Relaxed structures from a DFT study of these cases:
- MoO2Cl2 adsorbed on a full inhibitor layer of trimethoxy(propyl)silane (bound by Si(nPr)(OMe)3 + H* → SiC5H13O2* + CH4O; 1.8 per nm²) on TiN(111), with a full layer of O in the places of the next N, and H on one O in three
- the reaction O-H* + MoO2Cl2 → O-MoOCl2(OH)* at a full inhibitor layer of trimethoxy(propyl)silane (bound by Si(nPr)(OMe)3 + H* → SiC5H13O2* + CH4O; 1.8 per nm²) on TiN(111), with a full layer of O in the places of the next N, and H on one O in three
- the reaction O-H* + MoO2Cl2 → O-MoO2Cl* + HCl at a full inhibitor layer of trimethoxy(propyl)silane (bound by Si(nPr)(OMe)3 + H* → SiC5H13O2* + CH4O; 1.8 per nm²) on TiN(111), with a full layer of O in the places of the next N, and H on one O in three
- the reaction O-[C5H13O2Si]* + MoO2Cl2 → O-MoO2Cl* + [C5H13O2Si]Cl at a full inhibitor layer of trimethoxy(propyl)silane (bound by Si(nPr)(OMe)3 + H* → SiC5H13O2* + CH4O; 1.8 per nm²) on TiN(111), with a full layer of O in the places of the next N, and H on one O in three
- the reaction O-H* + MoO2Cl2 → O-MoO2Cl* + HCl at a full inhibitor layer of trimethoxy(propyl)silane (bound by Si(nPr)(OMe)3 + H* → SiC5H13O2* + CH4O; 1.8 per nm²), less one molecule per cell, on TiN(111), with a full layer of O in the places of the next N, and H on one O in three

They can include metastable forms and reference structures, such as a clean host or a free molecule. Learned potentials proposed many of the starting structures, and made any amorphous part.

A slab (C15Cl2H43MoN63O50Si3Ti84), relaxed in r2SCAN+rVV10 with the first 84 atoms held:
261
Lattice="13.6884 0 0 -6.8442 11.8545 0 0 0 30" pbc="T T F"
O 4.563 0 6
O 1.629 0.565 6
O 12.385 1.129 6
O 9.452 1.694 6
O 6.518 2.258 6
O 3.585 2.823 6
O 0.652 3.387 6
O -2.281 3.952 6
O 8.474 4.516 6
O 5.541 5.081 6
O 2.607 5.645 6
O -0.326 6.21 6
O -3.259 6.774 6
O 7.496 7.339 6
O 4.563 7.903 6
O 1.63 8.467 6
O -1.304 9.032 6
O -4.237 9.597 6
O 6.518 10.161 6
O 3.585 10.726 6
O 0.652 11.29 6
Ti 9.126 0 6.95
Ti 6.192 0.565 6.95
Ti 3.259 1.129 6.95
Ti 0.326 1.694 6.95
Ti 11.081 2.258 6.95
Ti 8.148 2.823 6.95
Ti 5.215 3.387 6.95
Ti 2.281 3.952 6.95
Ti -0.652 4.516 6.95
Ti 10.103 5.081 6.95
Ti 7.17 5.645 6.95
Ti 4.237 6.21 6.95
Ti 1.304 6.774 6.95
Ti -1.63 7.339 6.95
Ti -4.563 7.903 6.95
Ti 6.192 8.467 6.95
Ti 3.259 9.032 6.95
Ti 0.326 9.597 6.95
Ti -2.607 10.161 6.95
Ti -5.541 10.726 6.95
Ti 5.215 11.29 6.95
N 0 0 8.169
N 10.755 0.565 8.169
N 7.822 1.129 8.169
N 4.889 1.694 8.169
N 1.956 2.258 8.169
N -0.978 2.823 8.169
N 9.777 3.387 8.169
N 6.844 3.952 8.169
N 3.911 4.516 8.169
N 0.978 5.081 8.169
N -1.956 5.645 8.169
N 8.8 6.21 8.169
N 5.866 6.774 8.169
N 2.933 7.339 8.169
N 0 7.903 8.169
N -2.933 8.467 8.169
N 7.822 9.032 8.169
N 4.889 9.597 8.169
N 1.956 10.161 8.169
N -0.978 10.726 8.169
N -3.911 11.29 8.169
Ti 4.563 0 9.389
Ti 1.629 0.565 9.389
Ti 12.385 1.129 9.389
Ti 9.452 1.694 9.389
Ti 6.518 2.258 9.389
Ti 3.585 2.823 9.389
Ti 0.652 3.387 9.389
Ti -2.281 3.952 9.389
Ti 8.474 4.516 9.389
Ti 5.541 5.081 9.389
Ti 2.607 5.645 9.389
Ti -0.326 6.21 9.389
Ti -3.259 6.774 9.389
Ti 7.496 7.339 9.389
Ti 4.563 7.903 9.389
Ti 1.63 8.467 9.389
Ti -1.304 9.032 9.389
Ti -4.237 9.597 9.389
Ti 6.518 10.161 9.389
Ti 3.585 10.726 9.389
Ti 0.652 11.29 9.389
N 9.132 0 10.616
N 6.185 0.562 10.594
N 3.26 1.125 10.613
N 0.317 1.701 10.612
N 11.08 2.257 10.615
N 8.155 2.823 10.623
N 5.219 3.394 10.614
N 2.287 3.947 10.609
N -0.654 4.514 10.616
N 10.107 5.071 10.624
N 7.177 5.646 10.614
N 4.243 6.211 10.616
N 1.308 6.776 10.619
N -1.624 7.351 10.6
N 9.127 7.888 10.619
N 6.193 8.47 10.612
N 3.267 9.032 10.61
N 0.33 9.599 10.609
N -2.606 10.154 10.605
N -5.528 10.714 10.603
N 5.21 11.295 10.613
Ti 7.797 1.106 11.791
Ti 4.902 1.688 11.816
Ti 1.941 2.247 11.824
Ti 6.865 3.951 11.844
Ti 0.985 5.073 11.831
Ti -1.943 5.686 11.811
Ti 5.885 6.78 11.848
Ti 2.94 7.349 11.825
Ti 0.004 7.907 11.829
Ti -2.93 8.462 11.841
Ti 7.841 9.021 11.819
Ti 1.964 10.149 11.844
Ti -0.98 10.737 11.826
Ti -3.903 11.271 11.846
Ti -6.814 11.83 11.784
Ti 10.755 0.609 11.887
Ti -1.018 2.821 11.879
Ti 9.805 3.354 11.897
Ti 3.906 4.527 11.856
Ti 8.809 6.19 11.869
Ti 4.901 9.601 11.857
N 1.63 0.572 13.042
N 12.428 1.093 13.025
N 6.52 10.155 13.048
N 3.596 10.729 13.045
N 0.656 11.308 13.049
N 4.547 0 13.054
N 9.412 1.684 13.054
N 6.526 2.259 13.06
N 3.589 2.835 13.058
N 0.66 3.392 13.058
N -2.269 3.977 13.052
N 8.476 4.523 13.078
N 5.543 5.066 13.062
N 2.612 5.637 13.06
N -0.336 6.205 13.058
N -3.264 6.751 13.07
N 7.497 7.344 13.084
N 4.545 7.902 13.074
N 1.641 8.464 13.07
N -1.287 9.011 13.063
N -4.238 9.605 13.063
Ti 6.121 0.534 14.239
Ti 3.281 1.209 14.244
Ti 0.296 1.686 14.227
Ti 8.162 2.838 14.203
Ti 10.165 5.019 14.223
Ti 4.275 6.184 14.246
Ti 1.302 6.725 14.175
Ti -4.528 7.939 14.208
Ti 0.342 9.659 14.237
Ti -2.549 10.119 14.23
Ti -5.606 10.784 14.186
Ti 5.222 11.327 14.24
Ti 2.329 11.852 14.204
Ti 5.213 3.405 14.334
Ti 2.242 3.948 14.33
Ti -0.671 4.492 14.263
Ti 7.099 5.61 14.28
Ti -1.716 7.289 14.292
Ti 6.134 8.446 14.262
Ti 3.278 9.115 14.281
O 4.905 1.696 15.246
O 1.966 2.249 15.237
O 3.904 4.505 15.244
O 0.989 5.087 15.239
O -2.923 8.478 15.248
O 4.907 9.601 15.236
O 1.948 10.153 15.228
O -0.966 10.722 15.247
O 0.001 0.01 15.253
O 7.797 1.104 15.339
O 6.849 3.935 15.261
O -1.94 5.633 15.281
O 8.804 6.215 15.332
O 5.881 6.78 15.273
O -0.017 7.896 15.337
O -3.893 11.303 15.322
O 10.746 0.473 15.396
O -0.873 2.845 15.366
O 2.897 7.357 15.517
O 7.834 9.093 15.48
O 9.704 3.436 15.61
Ti 11.156 2.19 15.875
H 7.792 1.158 16.318
H 8.823 6.164 16.315
H 0.219 7.69 16.277
H -4.097 11.176 16.281
Si 7.967 9.21 17.147
Si 2.807 7.368 17.185
H 2.577 4.423 17.341
H 4.739 5.912 17.297
H 1.396 0.843 17.392
H 5.855 8.108 17.388
O 1.186 7.133 17.48
H 1.401 9.84 17.511
O -5.059 10.677 17.529
H 4.898 3.513 17.633
O -4.629 8.105 17.59
O 11.27 2.311 17.69
Mo 9.458 2.982 17.703
H -2.697 7.458 17.701
O 8.268 1.792 17.807
H 2.843 10.824 17.78
C 3.872 6.062 17.95
O 3.191 8.8 17.852
H 5.702 9.757 17.892
C 6.356 8.883 17.976
H -2.903 9.197 17.989
H 6.889 11.736 18.023
C -5.716 11.851 18.029
Cl 8.75 5.184 18.128
C 2.327 9.91 18.082
C 3.19 4.707 18.2
C -3.338 8.211 18.162
C 4.211 3.611 18.476
H 3.735 2.638 18.622
H -0.153 2.286 18.653
C 0.66 7.081 18.801
H 0.013 6.206 18.884
H 4.278 6.455 18.889
H 1.473 0.174 19.049
H 2.501 4.801 19.047
H 0.077 7.983 19.002
H 2.092 9.959 19.148
H -3.402 8.018 19.237
H -0.575 3.809 19.365
H 4.806 3.839 19.365
C 6.49 8.421 19.433
H 1.457 7.006 19.546
H 6.992 7.449 19.454
C -0.317 2.775 19.615
H 1.818 2.792 19.845
H 5.486 8.258 19.839
O 11.748 0.406 19.856
H -5.403 9.506 20.012
H 4.288 10.325 20.028
Cl 10.009 2.948 20.174
C 7.245 9.397 20.33
H 6.792 10.391 20.305
Si 11.92 1.931 20.371
C 0.945 2.732 20.499
C 4.199 11.258 20.582
H 3.14 11.518 20.669
H 1.02 1.77 21.016
H 0.98 4.832 21.013
H 7.254 9.055 21.367
C 1 3.862 21.517
H 4.628 11.126 21.579
O 12.069 1.983 21.992
H 1.916 3.814 22.109
H 0.151 3.82 22.2
H 10.31 1.173 22.78
C 11.082 1.912 23.009
H 10.604 2.885 23.142
H 11.578 1.629 23.937

A slab (C10ClH30MoN63O48Si2Ti84), relaxed in r2SCAN+rVV10 with the first 84 atoms held:
239
Lattice="13.6884 0 0 -6.8442 11.8545 0 0 0 30" pbc="T T F"
O 4.563 0 6
O 1.629 0.565 6
O 12.385 1.129 6
O 9.452 1.694 6
O 6.518 2.258 6
O 3.585 2.823 6
O 0.652 3.387 6
O -2.281 3.952 6
O 8.474 4.516 6
O 5.541 5.081 6
O 2.607 5.645 6
O -0.326 6.21 6
O -3.259 6.774 6
O 7.496 7.339 6
O 4.563 7.903 6
O 1.63 8.467 6
O -1.304 9.032 6
O -4.237 9.597 6
O 6.518 10.161 6
O 3.585 10.726 6
O 0.652 11.29 6
Ti 9.126 0 6.95
Ti 6.192 0.565 6.95
Ti 3.259 1.129 6.95
Ti 0.326 1.694 6.95
Ti 11.081 2.258 6.95
Ti 8.148 2.823 6.95
Ti 5.215 3.387 6.95
Ti 2.281 3.952 6.95
Ti -0.652 4.516 6.95
Ti 10.103 5.081 6.95
Ti 7.17 5.645 6.95
Ti 4.237 6.21 6.95
Ti 1.304 6.774 6.95
Ti -1.63 7.339 6.95
Ti -4.563 7.903 6.95
Ti 6.192 8.467 6.95
Ti 3.259 9.032 6.95
Ti 0.326 9.597 6.95
Ti -2.607 10.161 6.95
Ti -5.541 10.726 6.95
Ti 5.215 11.29 6.95
N 0 0 8.169
N 10.755 0.565 8.169
N 7.822 1.129 8.169
N 4.889 1.694 8.169
N 1.956 2.258 8.169
N -0.978 2.823 8.169
N 9.777 3.387 8.169
N 6.844 3.952 8.169
N 3.911 4.516 8.169
N 0.978 5.081 8.169
N -1.956 5.645 8.169
N 8.8 6.21 8.169
N 5.866 6.774 8.169
N 2.933 7.339 8.169
N 0 7.903 8.169
N -2.933 8.467 8.169
N 7.822 9.032 8.169
N 4.889 9.597 8.169
N 1.956 10.161 8.169
N -0.978 10.726 8.169
N -3.911 11.29 8.169
Ti 4.563 0 9.389
Ti 1.629 0.565 9.389
Ti 12.385 1.129 9.389
Ti 9.452 1.694 9.389
Ti 6.518 2.258 9.389
Ti 3.585 2.823 9.389
Ti 0.652 3.387 9.389
Ti -2.281 3.952 9.389
Ti 8.474 4.516 9.389
Ti 5.541 5.081 9.389
Ti 2.607 5.645 9.389
Ti -0.326 6.21 9.389
Ti -3.259 6.774 9.389
Ti 7.496 7.339 9.389
Ti 4.563 7.903 9.389
Ti 1.63 8.467 9.389
Ti -1.304 9.032 9.389
Ti -4.237 9.597 9.389
Ti 6.518 10.161 9.389
Ti 3.585 10.726 9.389
Ti 0.652 11.29 9.389
N 6.183 0.561 10.593
N 3.26 1.126 10.615
N 0.316 1.702 10.614
N 11.081 2.256 10.616
N 8.154 2.823 10.621
N 5.217 3.394 10.614
N 2.288 3.947 10.61
N -0.652 4.513 10.615
N 10.107 5.072 10.621
N 7.175 5.647 10.613
N 4.243 6.21 10.617
N 1.309 6.775 10.62
N -1.622 7.354 10.597
N 9.125 7.891 10.616
N 6.192 8.47 10.612
N 3.267 9.032 10.611
N 0.33 9.6 10.608
N -2.607 10.154 10.606
N -5.528 10.714 10.603
N 5.211 11.294 10.614
N 2.289 11.853 10.616
Ti 7.796 1.104 11.786
Ti 4.906 1.688 11.821
Ti 1.941 2.246 11.826
Ti 6.865 3.955 11.84
Ti 0.987 5.072 11.832
Ti -1.939 5.687 11.804
Ti 2.942 7.348 11.825
Ti 0.007 7.909 11.826
Ti -2.932 8.457 11.842
Ti 7.839 9.022 11.82
Ti 1.964 10.149 11.847
Ti -0.981 10.737 11.826
Ti -3.905 11.273 11.844
Ti -6.814 11.829 11.787
Ti 10.753 0.611 11.89
Ti -1.019 2.821 11.883
Ti 9.806 3.355 11.89
Ti 3.906 4.525 11.858
Ti 8.806 6.192 11.861
Ti 5.886 6.78 11.853
Ti 4.9 9.599 11.86
N 1.628 0.571 13.048
N 12.429 1.092 13.027
N 9.41 1.677 13.043
N -2.265 3.986 13.039
N 3.595 10.728 13.049
N 4.544 0 13.056
N 6.523 2.257 13.057
N 3.59 2.833 13.061
N 0.658 3.391 13.062
N 8.477 4.529 13.077
N 5.548 5.066 13.068
N 2.613 5.636 13.062
N -0.335 6.204 13.056
N -3.26 6.752 13.06
N 7.496 7.34 13.086
N 4.546 7.901 13.077
N 1.64 8.464 13.07
N -1.285 9.014 13.06
N -4.238 9.609 13.061
N 6.519 10.154 13.053
N 0.658 11.308 13.053
Ti 6.124 0.533 14.239
Ti 0.288 1.688 14.236
Ti 8.156 2.828 14.169
Ti 10.178 5.036 14.2
Ti 1.301 6.726 14.176
Ti -4.528 7.936 14.19
Ti 0.343 9.656 14.244
Ti -2.549 10.119 14.23
Ti -5.608 10.783 14.193
Ti 5.217 11.328 14.244
Ti 2.331 11.85 14.214
Ti 3.28 1.21 14.251
Ti 5.215 3.403 14.338
Ti 2.243 3.945 14.333
Ti -0.675 4.486 14.274
Ti 7.101 5.608 14.295
Ti 4.273 6.185 14.251
Ti -1.708 7.297 14.285
Ti 6.132 8.447 14.266
Ti 3.275 9.108 14.284
O 4.908 1.695 15.247
O 1.963 2.248 15.239
O 3.904 4.5 15.244
O 0.984 5.089 15.237
O -2.923 8.474 15.238
O 4.905 9.6 15.241
O 1.945 10.148 15.238
O -0.969 10.721 15.245
O -0.003 0.008 15.259
O 7.803 1.11 15.346
O 6.868 3.933 15.272
O -1.944 5.632 15.273
O 5.88 6.775 15.277
O -0.018 7.899 15.327
O -3.897 11.299 15.33
O 10.743 0.464 15.413
O -0.889 2.846 15.386
O 8.823 6.211 15.378
O 9.73 3.41 15.503
O 2.896 7.345 15.518
O 7.842 9.072 15.475
Ti 11.172 2.159 15.972
H 7.773 1.191 16.321
H 8.924 6.424 16.325
H 0.245 7.736 16.278
H -4.093 11.166 16.289
Si 7.996 9.141 17.145
Si 2.809 7.332 17.193
H 2.233 4.413 17.281
H 4.551 5.649 17.328
H 5.942 7.953 17.364
H 3.442 10.651 17.364
H 1.351 0.769 17.456
Mo 9.391 3.178 17.505
O 1.17 7.313 17.481
O -4.563 8.031 17.53
O -5.056 10.609 17.548
H 4.375 3.188 17.645
H -2.588 7.517 17.698
O 8.2 2.022 17.808
O 11.08 2.314 17.797
O 3.412 8.656 17.89
H -2.909 9.252 17.893
H 5.721 9.584 17.887
H 1.853 10.045 17.853
C 3.683 5.889 17.953
C 6.408 8.737 17.968
C -3.278 8.25 18.115
C 2.925 9.981 18.053
H 6.868 11.618 18.057
C -5.74 11.76 18.074
C 2.84 4.62 18.164
C 3.706 3.408 18.479
H 3.095 2.52 18.658
Cl 9.591 5.145 18.67
C 0.634 7.291 18.806
H 4.095 6.227 18.911
H -0.03 6.432 18.902
H 2.13 4.789 18.98
H 0.074 8.212 18.981
H 1.44 0.067 19.098
H 3.124 10.288 19.082
H -3.347 8.111 19.196
H 4.321 3.58 19.367
C 6.531 8.263 19.421
H 7.123 7.343 19.451
H 1.429 7.218 19.551
H 5.529 8.002 19.778
H 8.169 9.544 20.068
C 7.144 9.294 20.36
H 6.565 10.221 20.359
H 7.178 8.924 21.386

A molecule (C5ClH13O2Si), relaxed in r2SCAN+rVV10:
22
C5ClH13O2Si
Si -0.879 -0.13 -0.456
C 2.341 0.556 0.365
C 1.919 0.105 -1.027
C 0.519 0.595 -1.426
H 3.354 0.223 0.597
H 2.325 1.646 0.443
H 1.674 0.16 1.134
H 2.643 0.472 -1.761
H 1.949 -0.987 -1.086
H 0.464 1.688 -1.352
H 0.318 0.361 -2.476
C -1.197 1.628 1.573
O -0.959 0.307 1.112
H -1.234 1.6 2.661
H -0.392 2.303 1.267
H -2.148 2.01 1.193
C -1.651 -2.634 0.147
O -0.748 -1.742 -0.498
H -1.292 -3.648 -0.021
H -1.69 -2.438 1.22
H -2.655 -2.537 -0.274
Cl -2.662 0.462 -1.335

A slab (C10Cl2H31MoN63O48Si2Ti84), relaxed in r2SCAN+rVV10 with the first 84 atoms held:
241
Lattice="13.6884 0 0 -6.8442 11.8545 0 0 0 27.5" pbc="T T F"
O 4.563 0 6
O 1.629 0.565 6
O 12.385 1.129 6
O 9.452 1.694 6
O 6.518 2.258 6
O 3.585 2.823 6
O 0.652 3.387 6
O -2.281 3.952 6
O 8.474 4.516 6
O 5.541 5.081 6
O 2.607 5.645 6
O -0.326 6.21 6
O -3.259 6.774 6
O 7.496 7.339 6
O 4.563 7.903 6
O 1.63 8.467 6
O -1.304 9.032 6
O -4.237 9.597 6
O 6.518 10.161 6
O 3.585 10.726 6
O 0.652 11.29 6
Ti 9.126 0 6.95
Ti 6.192 0.565 6.95
Ti 3.259 1.129 6.95
Ti 0.326 1.694 6.95
Ti 11.081 2.258 6.95
Ti 8.148 2.823 6.95
Ti 5.215 3.387 6.95
Ti 2.281 3.952 6.95
Ti -0.652 4.516 6.95
Ti 10.103 5.081 6.95
Ti 7.17 5.645 6.95
Ti 4.237 6.21 6.95
Ti 1.304 6.774 6.95
Ti -1.63 7.339 6.95
Ti -4.563 7.903 6.95
Ti 6.192 8.467 6.95
Ti 3.259 9.032 6.95
Ti 0.326 9.597 6.95
Ti -2.607 10.161 6.95
Ti -5.541 10.726 6.95
Ti 5.215 11.29 6.95
N 0 0 8.169
N 10.755 0.565 8.169
N 7.822 1.129 8.169
N 4.889 1.694 8.169
N 1.956 2.258 8.169
N -0.978 2.823 8.169
N 9.777 3.387 8.169
N 6.844 3.952 8.169
N 3.911 4.516 8.169
N 0.978 5.081 8.169
N -1.956 5.645 8.169
N 8.8 6.21 8.169
N 5.866 6.774 8.169
N 2.933 7.339 8.169
N 0 7.903 8.169
N -2.933 8.467 8.169
N 7.822 9.032 8.169
N 4.889 9.597 8.169
N 1.956 10.161 8.169
N -0.978 10.726 8.169
N -3.911 11.29 8.169
Ti 4.563 0 9.389
Ti 1.629 0.565 9.389
Ti 12.385 1.129 9.389
Ti 9.452 1.694 9.389
Ti 6.518 2.258 9.389
Ti 3.585 2.823 9.389
Ti 0.652 3.387 9.389
Ti -2.281 3.952 9.389
Ti 8.474 4.516 9.389
Ti 5.541 5.081 9.389
Ti 2.607 5.645 9.389
Ti -0.326 6.21 9.389
Ti -3.259 6.774 9.389
Ti 7.496 7.339 9.389
Ti 4.563 7.903 9.389
Ti 1.63 8.467 9.389
Ti -1.304 9.032 9.389
Ti -4.237 9.597 9.389
Ti 6.518 10.161 9.389
Ti 3.585 10.726 9.389
Ti 0.652 11.29 9.389
N 6.2 0.562 10.614
N 3.267 1.125 10.615
N 0.322 1.696 10.61
N 11.081 2.253 10.611
N 8.148 2.818 10.617
N 5.219 3.388 10.612
N 2.285 3.949 10.611
N -0.646 4.512 10.608
N 10.109 5.082 10.614
N 7.174 5.649 10.611
N 4.237 6.208 10.61
N 1.302 6.778 10.616
N -1.621 7.338 10.613
N -4.561 7.899 10.612
N 6.193 8.471 10.608
N 3.262 9.032 10.618
N 0.326 9.598 10.613
N -2.605 10.156 10.611
N -5.536 10.728 10.616
N 5.213 11.288 10.615
N 2.281 11.848 10.61
Ti 10.74 0.567 11.843
Ti 7.839 1.119 11.849
Ti 4.908 1.687 11.833
Ti 1.955 2.243 11.808
Ti -0.99 2.826 11.841
Ti 9.78 3.384 11.823
Ti 6.863 3.959 11.835
Ti 3.912 4.515 11.85
Ti 0.99 5.088 11.826
Ti -1.942 5.644 11.836
Ti 5.862 6.785 11.829
Ti 2.939 7.336 11.825
Ti -2.926 8.464 11.838
Ti 7.822 9.027 11.835
Ti 4.896 9.591 11.849
Ti -0.98 10.729 11.838
Ti -3.891 11.282 11.842
Ti -6.84 11.849 11.834
Ti 8.806 6.197 11.852
Ti 0.013 7.913 11.855
Ti 1.948 10.151 11.853
N 1.628 0.567 13.064
N 12.401 1.128 13.057
N 9.456 1.697 13.076
N 6.517 2.263 13.067
N 3.595 2.83 13.054
N 0.663 3.385 13.061
N -2.267 3.943 13.056
N 8.483 4.521 13.064
N 5.548 5.059 13.052
N 2.611 5.644 13.062
N -0.323 6.201 13.067
N -3.266 6.78 13.056
N 7.512 7.33 13.067
N 4.561 7.898 13.071
N 1.623 8.452 13.069
N -1.291 9.021 13.068
N -4.238 9.607 13.065
N 6.503 10.153 13.069
N 3.596 10.719 13.061
N 0.657 11.305 13.072
N -2.29 11.851 13.064
Ti 3.27 1.197 14.229
Ti 11.115 2.217 14.246
Ti 8.13 2.862 14.202
Ti 10.165 5.084 14.188
Ti 7.109 5.634 14.25
Ti 4.284 6.181 14.23
Ti 1.306 6.718 14.231
Ti 3.213 9.045 14.208
Ti 0.341 9.649 14.246
Ti -2.562 10.12 14.24
Ti 6.133 0.528 14.252
Ti 0.338 1.7 14.321
Ti 5.228 3.379 14.348
Ti 2.281 3.948 14.293
Ti -0.642 4.519 14.308
Ti -1.689 7.307 14.265
Ti -4.542 7.984 14.276
Ti 6.246 8.419 14.253
Ti -5.615 10.71 14.251
Ti 5.228 11.351 14.273
Ti 2.335 11.802 14.264
O 1.961 2.255 15.249
O -0.965 2.824 15.236
O 3.921 4.501 15.229
O 0.009 0.013 15.258
O 10.75 0.563 15.266
O 7.833 1.142 15.323
O 4.898 1.696 15.252
O 6.859 3.95 15.267
O 0.99 5.063 15.266
O -1.942 5.635 15.261
O 8.816 6.215 15.336
O 5.872 6.773 15.26
O -0.003 7.899 15.33
O -2.923 8.46 15.255
O 7.825 9.032 15.253
O 1.964 10.145 15.255
O -3.925 11.29 15.319
O 4.896 9.587 15.355
O -1.02 10.74 15.412
O 9.793 3.403 15.497
O 2.965 7.29 15.484
H 7.895 1.109 16.303
H 8.916 5.942 16.289
H -0.137 8.132 16.306
H 4.655 9.383 16.301
H -3.793 11.35 16.297
Si 9.768 3.491 17.167
H 4.905 5.733 17.202
Si 3.034 7.284 17.174
H 11.987 1.498 17.261
H -1.608 4.132 17.319
H 2.735 4.265 17.417
O 0.599 11.553 17.449
O 9.028 4.927 17.548
O 3.749 8.736 17.509
O -0.741 8.931 17.471
O 8.817 2.251 17.639
H 0.429 2.735 17.621
H 4.969 3.241 17.673
Mo -0.809 10.632 17.723
H 2.985 10.648 17.69
H 7.059 4.285 17.828
H 0.672 5.452 17.762
O 1.533 7.35 17.754
C 11.444 3.493 17.94
C 4.071 5.921 17.883
H 7.352 6.027 17.987
Cl -2.91 11.662 18.013
C 12.112 2.124 18.148
C 3.376 4.596 18.237
C 7.752 5.036 18.203
C 0.652 6.384 18.327
H -0.351 6.806 18.301
C 3.216 9.794 18.328
C -0.091 2.261 18.458
H 0.374 1.288 18.627
C 4.375 3.493 18.556
H 4.522 6.348 18.789
H 2.302 9.47 18.825
H 3.87 2.582 18.879
H 11.357 4.019 18.899
H 11.606 1.596 18.964
C 8.621 1.902 19.014
H 2.721 4.748 19.098
H 3.971 10.063 19.066
H 8.887 0.856 19.152
H 7.568 2.031 19.266
H 0.072 2.875 19.348
H 7.882 4.93 19.281
H 5.057 3.801 19.354
H 0.929 6.196 19.365
H 9.231 2.524 19.677
Cl -0.596 10.579 20.029
